Relaxed surfaces of Pb3As2O8 (P21/c)

Miller indices refer to the conventional cell with roughly a = 7.5 Å, b = 6.0 Å, c = 9.5 Å, beta = 115.2°. A slab's termination, or an adsorbate's site, needn't be the most stable one. Unless it was free, the lattice is the bulk crystal's, which may come from another functional.

A (010) slab (8 As, 32 O and 12 Pb atoms), relaxed in r2SCAN:
52
Lattice="7.5109 0 0 3.557 8.5652 0 0 0 26.709" pbc="T T F"
O 1.867 0.009 7.287
O 9.048 8.29 7.419
Pb 1.684 2.041 8.188
O 6.879 1.981 8.449
As 5.603 0.884 8.608
As 5.409 7.674 8.718
O 4.124 6.583 8.825
O 4.251 1.887 8.915
Pb 5.614 4.412 8.892
Pb 9.231 6.409 8.866
O 6.746 6.685 9.004
O 1.73 0.388 9.875
O 9.276 8.461 10.029
O 7.421 4.376 10.372
O 3.933 4.087 10.533
Pb 3.882 1.871 11.325
O 9.82 6.102 11.581
O 6.161 2.323 11.745
As 7.447 3.414 11.761
Pb 11.017 8.544 11.816
As 3.682 5.16 11.863
O 1.327 2.473 11.981
O 4.983 6.228 11.957
Pb 7.317 6.689 12.264
O 7.393 4.504 13.073
O 3.584 4.119 13.192
O 9.118 8.402 13.517
O 1.859 0.222 13.637
Pb 1.783 2.407 14.445
O 6.861 6.756 14.728
As 5.659 0.878 14.846
O 6.96 1.946 14.752
Pb 5.483 4.261 14.893
As 5.47 7.697 14.948
O 4.184 6.605 14.964
O 4.286 1.82 15.128
Pb 9.416 6.153 15.384
O 9.467 8.37 16.176
O 1.887 0.093 16.337
O 3.742 4.178 16.68
O 7.264 4.671 16.834
O 1.212 2.403 17.705
Pb 0.08 0.129 17.817
Pb 3.697 2.126 17.843
O 9.785 6.17 17.794
O 6.101 2.301 17.884
As 7.386 3.392 17.991
As 3.626 5.167 18.101
O 4.902 6.264 18.26
Pb 7.218 6.323 18.521
O 3.514 4.007 19.29
O 7.401 4.292 19.422

A (010) slab (12 As, 48 O and 18 Pb atoms), relaxed in r2SCAN with the first 30 atoms held:
78
Lattice="7.5109 0 0 3.557 8.5652 0 0 0 32.9296" pbc="T T F"
O 7.357 4.482 13.05
O 3.496 4.144 13.278
O 9.03 8.426 13.431
O 1.823 0.199 13.659
Pb 1.7 2.461 14.361
O 6.91 1.887 14.69
O 6.81 6.718 14.719
As 5.602 0.835 14.797
Pb 5.534 4.283 14.91
As 5.465 7.731 15.022
O 4.258 1.847 15.1
O 4.158 6.678 15.13
Pb 9.368 6.104 15.458
O 9.245 8.366 16.16
O 2.038 0.139 16.389
O 7.572 4.422 16.541
O 3.711 4.083 16.769
Pb 3.834 1.822 17.471
O 6.135 2.396 17.8
O 9.792 6.129 17.829
As 7.442 3.448 17.908
Pb 0 0 18.02
As 3.625 5.117 18.132
O 1.276 2.436 18.211
O 4.933 6.169 18.24
Pb 7.234 6.744 18.569
O 7.357 4.482 19.271
O 3.496 4.144 19.499
O 9.03 8.426 19.651
O 1.823 0.199 19.88
O 5.35 8.557 7.285
O 8.995 8.264 7.429
Pb 1.627 2.025 8.19
O 6.832 1.963 8.44
As 5.559 0.864 8.607
As 5.358 7.656 8.715
O 4.207 1.871 8.918
Pb 5.535 4.401 8.905
Pb 9.172 6.384 8.904
O 4.072 6.57 8.857
O 6.692 6.657 8.975
O 1.702 0.368 9.877
O 9.226 8.455 10.04
O 7.385 4.358 10.333
O 3.892 4.061 10.594
Pb 3.859 1.816 11.308
O 9.762 6.083 11.587
O 6.122 2.312 11.712
As 7.401 3.405 11.724
Pb 10.993 8.509 11.821
As 3.614 5.138 11.915
O 1.289 2.47 11.956
O 4.914 6.208 12.02
Pb 7.251 6.712 12.317
Pb 1.717 2.429 20.612
O 6.891 1.925 20.91
As 5.591 0.855 21.015
O 6.823 6.753 20.973
Pb 5.459 4.226 21.109
O 4.146 6.595 21.218
As 5.424 7.688 21.206
O 4.228 1.8 21.342
Pb 9.393 6.099 21.622
O 9.426 8.343 22.336
O 1.851 0.075 22.597
O 3.692 4.173 22.889
O 7.236 4.651 23.052
Pb 7.512 0.118 24.025
Pb 3.638 2.101 24.025
O 1.158 2.375 23.955
O 9.741 6.154 24.012
O 6.049 2.287 24.073
As 7.335 3.374 24.214
As 3.582 5.147 24.322
O 4.855 6.246 24.489
Pb 7.161 6.308 24.74
O 3.462 3.981 25.501
O 7.327 4.275 25.644
